Relaxed structures: C2/c Nb2O5(100) on F-43m AlSb(110)

4 cells of Nb2O5(100) on 4 of AlSb(110), with [011] along [1-1-2]; the film is strained by +3.0% and −3.3% in the plane and +0.1% along its normal. The learned potential PET-MAD placed the film on the substrate, for up to three pairs of terminations. DFT then relaxed up to 6 Å on each side of the interface, with the rest of the substrate held and the rest of the film rigid, and the same atoms of each slab alone.

The strained slab of C2/c Nb2O5(100) alone (48 Nb and 120 O atoms), relaxed in r2SCAN+rVV10:
168
Lattice="4.3594 6.1652 0 -13.0783 6.1652 0 0 0 30.72" pbc="T T F"
O -7.157 3.791 6.541
O -1.728 5.334 6.545
O -8.263 8.457 6.521
O -0.64 0.704 6.559
O 0.901 6.429 6.631
O -11.082 7.978 6.635
O -5.593 9.433 6.588
O -4.535 4.9 6.652
Nb -2.036 1.673 7.444
O -3.73 2.586 7.418
Nb -5.423 3.508 7.394
O 1.735 4.132 7.412
Nb -8.784 4.442 7.353
Nb 0.036 5.028 7.383
O -10.245 5.684 7.443
Nb -11.947 6.588 7.395
O -4.799 7.225 7.406
Nb -6.643 7.786 7.41
Nb -9.644 9.401 7.449
O -7.456 6.155 7.503
Nb -3.108 6.298 7.452
O -0.933 3.129 7.568
O -2.018 7.756 7.598
O -8.556 10.854 7.601
O -2.023 0.958 9.205
O -5.705 3.967 9.207
O -0.237 5.495 9.191
O -3.113 5.574 9.21
O -12.22 7.051 9.206
O -6.844 8.462 9.156
O -9.659 8.667 9.203
O -4.291 10.095 9.177
O -4.257 2.074 10.498
O -1.678 3.332 10.516
O 1.188 3.615 10.499
O -10.802 5.142 10.505
O -8.22 6.377 10.509
O -5.348 6.695 10.505
O -2.767 7.951 10.517
O -9.308 11.039 10.518
Nb -2.601 1.471 10.936
Nb -5.933 3.07 10.892
Nb -9.143 4.535 10.915
Nb -0.486 4.616 10.889
Nb -3.691 6.094 10.938
Nb -12.473 6.157 10.892
Nb -7.039 7.672 10.899
Nb -10.235 9.179 10.934
O -4.274 4.453 11.749
O 1.176 5.995 11.746
O -10.812 7.536 11.745
O -8.249 8.939 11.749
O -5.371 9.072 11.745
O -0.62 1.242 11.757
O -7.167 4.317 11.752
O -1.709 5.865 11.757
O -2.682 2.42 12.815
O -0.122 3.852 12.824
O 2.767 3.962 12.815
O -9.221 5.503 12.815
O -6.661 6.935 12.824
O -3.772 7.044 12.815
O -1.212 8.476 12.824
O -7.751 11.559 12.824
Nb -0.685 2.198 13.641
Nb -7.224 5.281 13.641
Nb -1.775 6.822 13.641
Nb -8.314 9.905 13.641
Nb -3.893 3.681 13.661
Nb 1.556 5.222 13.661
Nb -10.432 6.763 13.661
Nb -4.983 8.305 13.661
O -2.689 4.955 14.036
O 2.761 6.496 14.036
O -9.228 8.037 14.036
O -3.778 9.579 14.036
O 0.98 1.639 14.053
O -5.559 4.721 14.053
O -0.109 6.262 14.053
O -6.649 9.345 14.053
O -1.284 2.689 15.371
O -4.184 2.834 15.373
O 1.265 4.376 15.373
O -7.823 5.772 15.371
O -10.723 5.917 15.373
O -2.373 7.313 15.371
O -5.274 7.458 15.373
O -8.913 10.396 15.371
O 0.078 0.799 16.687
O -6.461 3.881 16.687
O -3.885 5.196 16.707
O -1.012 5.423 16.687
O 1.565 6.737 16.707
O -10.424 8.279 16.707
O -7.551 8.505 16.687
O -4.974 9.82 16.707
Nb -1.587 1.841 17.081
Nb -4.797 3.326 17.1
Nb -8.127 4.924 17.081
Nb 0.652 4.867 17.1
Nb -11.337 6.409 17.1
Nb -2.677 6.465 17.081
Nb -5.887 7.95 17.1
Nb -9.216 9.548 17.081
O -2.792 3.108 17.925
O 0.096 3.215 17.919
O 2.657 4.649 17.925
O -9.332 6.19 17.925
O -6.443 6.297 17.919
O -3.882 7.731 17.925
O -0.994 7.838 17.919
O -7.533 10.921 17.919
O -1.207 1.079 18.997
O -7.746 4.162 18.997
O -4.857 4.271 18.987
O -2.297 5.703 18.997
O 0.593 5.813 18.987
O -11.396 7.354 18.987
O -8.836 8.786 18.997
O -5.947 8.895 18.987
Nb 0.473 2.46 19.84
Nb -2.86 4.053 19.798
Nb -6.066 5.542 19.84
Nb 2.589 5.595 19.798
Nb -9.399 7.136 19.798
Nb -0.616 7.083 19.84
Nb -3.95 8.677 19.798
Nb -7.156 10.166 19.84
O -3.79 2.196 20.225
O -1.209 3.461 20.241
O 1.66 3.737 20.225
O -10.329 5.278 20.225
O -7.749 6.544 20.241
O -4.88 6.819 20.225
O -2.299 8.085 20.241
O -8.838 11.168 20.241
O -3.428 4.584 21.538
O 2.022 6.125 21.538
O -9.967 7.666 21.538
O -4.518 9.208 21.538
O 0.231 1.609 21.559
O -6.308 4.692 21.559
O -0.859 6.233 21.559
O -7.398 9.315 21.559
O -4.481 2.429 23.211
O 0.969 3.97 23.211
O -11.02 5.511 23.211
O -5.571 7.052 23.211
O -1.698 3 23.345
Nb -3.406 3.906 23.302
Nb 2.043 5.447 23.302
O -8.237 6.082 23.345
Nb -9.946 6.988 23.302
O -2.788 7.624 23.345
Nb -4.496 8.53 23.302
O -9.327 10.706 23.345
Nb -0.023 2.083 23.36
Nb -6.562 5.165 23.36
Nb -1.113 6.707 23.36
Nb -7.652 9.789 23.36
O -0.912 0.689 24.121
O -7.451 3.771 24.121
O -2.002 5.313 24.121
O -8.541 8.395 24.121
O -4.805 4.845 24.209
O 0.645 6.386 24.209
O -11.344 7.927 24.209
O -5.894 9.469 24.209
